Relaxed structures: Fd-3m Ge(111) on I4/mmm Ca4Sb2O(001)

5 cells of Ge(111) on 3 of Ca4Sb2O(001), with [1-21] along [1-10]; the film is strained by −0.8% and −4.5% in the plane and +1.6% along its normal. The learned potential PET-MAD placed the film on the substrate, for up to three pairs of terminations. DFT then relaxed up to 6 Å on each side of the interface, with the rest of the substrate held and the rest of the film rigid, and the same atoms of each slab alone.

The interface (Ca36Ge70H5O9Sb18), relaxed in r2SCAN+rVV10:
138
Lattice="4.679 4.679 0 -9.358 4.679 0 0 0 60.48" pbc="T T F"
Ca 0 0 7.147
Ca -4.679 4.679 7.147
Ca 0 4.679 7.147
Sb -2.343 2.341 7.383
Sb 2.336 2.341 7.383
Sb -2.343 7.02 7.383
O -4.679 4.677 9.616
O 0 4.677 9.616
O -4.679 9.356 9.616
Ca -4.678 2.338 9.673
Ca 0.001 2.338 9.673
Ca -7.02 4.676 9.672
Ca -2.341 4.676 9.672
Ca 2.338 4.676 9.672
Ca -4.678 7.017 9.673
Sb -2.34 2.34 11.94
Sb 2.34 2.339 11.94
Sb -2.34 7.018 11.94
Ca 0 0 12.362
Ca -4.679 4.679 12.362
Ca 0 4.679 12.362
Ca -2.34 2.34 15.116
Ca 2.34 2.339 15.116
Ca -2.34 7.018 15.116
Sb 0 0 15.538
Sb -4.679 4.679 15.538
Sb 0 4.679 15.538
Ca -4.679 2.34 17.802
O -2.34 2.34 17.802
Ca 0 2.339 17.802
O 2.34 2.339 17.802
Ca -7.019 4.679 17.802
Ca -2.34 4.679 17.802
Ca 2.339 4.679 17.802
Ca -4.679 7.018 17.802
O -2.34 7.018 17.802
Sb 0 0 20.066
Sb -4.679 4.679 20.066
Sb 0 4.679 20.066
Ca -2.34 2.34 20.488
Ca 2.34 2.339 20.488
Ca -2.34 7.018 20.488
Ca 0 0 23.242
Ca -4.679 4.679 23.242
Ca 0 4.679 23.242
Sb -2.34 2.34 23.664
Sb 2.34 2.339 23.664
Sb -2.34 7.018 23.664
O -4.68 9.351 25.661
Ca -4.67 2.339 25.867
Ca -0.001 2.299 25.911
Ca -7.044 4.662 25.899
O -4.673 4.68 25.876
Ca -2.326 4.687 25.866
O 0.016 4.665 25.881
Ca 2.374 4.675 25.9
Ca -4.662 7.043 25.888
Sb -2.352 7.051 28.088
Sb -2.268 2.273 28.18
Sb -7.031 6.997 28.281
Ca -4.633 4.691 28.389
Ca 0.008 4.714 28.402
Ca -4.651 9.319 28.914
Ge -1.726 1.339 31.108
Ge 2.11 2.175 31.103
Ge -4.387 4.013 31.116
Ge -0.758 5.055 31.099
Ge -3.427 7.709 31.108
Ge -0.085 2.9 31.948
Ge 3.724 3.786 31.91
Ge -6.549 4.661 31.965
Ge -2.875 5.58 32.095
Ge 0.808 6.566 32.081
Ge -0.013 2.835 34.418
Ge 3.715 3.808 34.408
Ge -6.59 4.746 34.423
Ge -3.745 1.92 34.495
Ge -2.826 5.684 34.502
Ge 0.617 0.69 35.298
Ge -2.163 3.51 35.308
Ge 1.552 4.425 35.298
Ge -5.003 6.319 35.292
Ge -1.238 7.272 35.307
Ge 0.627 0.709 37.745
Ge -2.18 3.517 37.745
Ge 1.563 4.452 37.745
Ge -4.987 6.324 37.745
Ge -1.244 7.26 37.745
Ge -1.538 1.351 38.614
Ge 2.205 2.287 38.614
Ge -4.345 4.159 38.614
Ge -0.602 5.095 38.614
Ge -3.409 7.902 38.614
Ge -1.556 1.333 41.063
Ge 2.187 2.269 41.063
Ge -4.364 4.141 41.063
Ge -0.62 5.076 41.063
Ge -3.428 7.884 41.063
Ge -3.721 1.975 41.932
Ge 0.022 2.911 41.932
Ge 3.765 3.847 41.932
Ge -6.529 4.783 41.932
Ge -2.785 5.718 41.932
Ge -3.74 1.957 44.381
Ge 0.004 2.893 44.381
Ge 3.747 3.828 44.381
Ge -6.547 4.764 44.381
Ge -2.804 5.7 44.381
Ge 0.646 0.728 45.25
Ge -2.162 3.535 45.25
Ge 1.582 4.471 45.25
Ge -4.969 6.342 45.25
Ge -1.226 7.278 45.25
Ge 0.65 0.729 47.697
Ge -2.158 3.537 47.697
Ge 1.586 4.472 47.697
Ge -4.965 6.344 47.697
Ge -1.222 7.28 47.697
Ge -1.513 1.373 48.566
Ge 2.23 2.308 48.566
Ge -4.32 4.18 48.566
Ge -0.577 5.116 48.566
Ge -3.385 7.923 48.566
Ge -1.519 1.371 51.008
Ge 2.224 2.306 51.008
Ge -4.326 4.178 51.008
Ge -0.583 5.114 51.008
Ge -3.39 7.921 51.008
Ge -3.681 2.016 51.838
Ge 0.062 2.951 51.838
Ge 3.805 3.887 51.838
Ge -6.488 4.823 51.838
Ge -2.745 5.759 51.838
H -3.674 2.023 53.378
H 0.069 2.958 53.378
H 3.812 3.894 53.378
H -6.481 4.83 53.378
H -2.738 5.766 53.378

The strained slab of Fd-3m Ge(111) alone (Ge70H5), relaxed in r2SCAN+rVV10:
75
Lattice="4.679 4.679 0 -9.358 4.679 0 0 0 35.84" pbc="T T F"
Ge -1.563 1.27 6.585
Ge -0.619 5.006 6.582
Ge -3.46 7.783 6.569
Ge 2.177 2.272 7.625
Ge -4.296 4.065 7.626
Ge -0.147 2.905 7.82
Ge 3.908 3.936 7.792
Ge -2.626 5.79 7.795
Ge 1.017 6.419 7.82
Ge -6.654 4.592 7.892
Ge -0.021 2.82 10.29
Ge 3.713 3.736 10.268
Ge -2.837 5.607 10.27
Ge 0.925 6.552 10.289
Ge -6.585 4.668 10.371
Ge 0.6 0.661 11.191
Ge -2.188 3.463 11.188
Ge 1.569 4.387 11.187
Ge -4.984 6.27 11.185
Ge -1.234 7.174 11.191
Ge 0.636 0.662 13.63
Ge -2.172 3.469 13.63
Ge 1.571 4.405 13.63
Ge -4.979 6.276 13.63
Ge -1.236 7.212 13.63
Ge -1.529 1.304 14.498
Ge 2.214 2.24 14.498
Ge -4.337 4.111 14.498
Ge -0.594 5.047 14.498
Ge -3.401 7.854 14.498
Ge -1.548 1.286 16.948
Ge 2.195 2.221 16.948
Ge -4.355 4.093 16.948
Ge -0.612 5.029 16.948
Ge -3.42 7.836 16.948
Ge -3.713 1.928 17.817
Ge 0.03 2.864 17.817
Ge 3.773 3.799 17.817
Ge -6.52 4.735 17.817
Ge -2.777 5.671 17.817
Ge -3.731 1.909 20.266
Ge 0.012 2.845 20.266
Ge 3.755 3.781 20.266
Ge -6.539 4.717 20.266
Ge -2.796 5.653 20.266
Ge 0.654 0.68 21.134
Ge -2.153 3.487 21.134
Ge 1.59 4.423 21.134
Ge -4.961 6.295 21.134
Ge -1.217 7.231 21.134
Ge 0.658 0.682 23.581
Ge -2.149 3.489 23.581
Ge 1.594 4.425 23.581
Ge -4.957 6.296 23.581
Ge -1.213 7.232 23.581
Ge -1.505 1.325 24.451
Ge 2.238 2.261 24.451
Ge -4.312 4.132 24.451
Ge -0.569 5.068 24.451
Ge -3.376 7.875 24.451
Ge -1.51 1.323 26.892
Ge 2.233 2.259 26.892
Ge -4.318 4.13 26.892
Ge -0.575 5.066 26.892
Ge -3.382 7.874 26.892
Ge -3.673 1.968 27.723
Ge 0.07 2.904 27.723
Ge 3.814 3.84 27.723
Ge -6.48 4.775 27.723
Ge -2.737 5.711 27.723
H -3.666 1.975 29.263
H 0.077 2.911 29.263
H 3.821 3.847 29.263
H -6.473 4.782 29.263
H -2.73 5.718 29.263
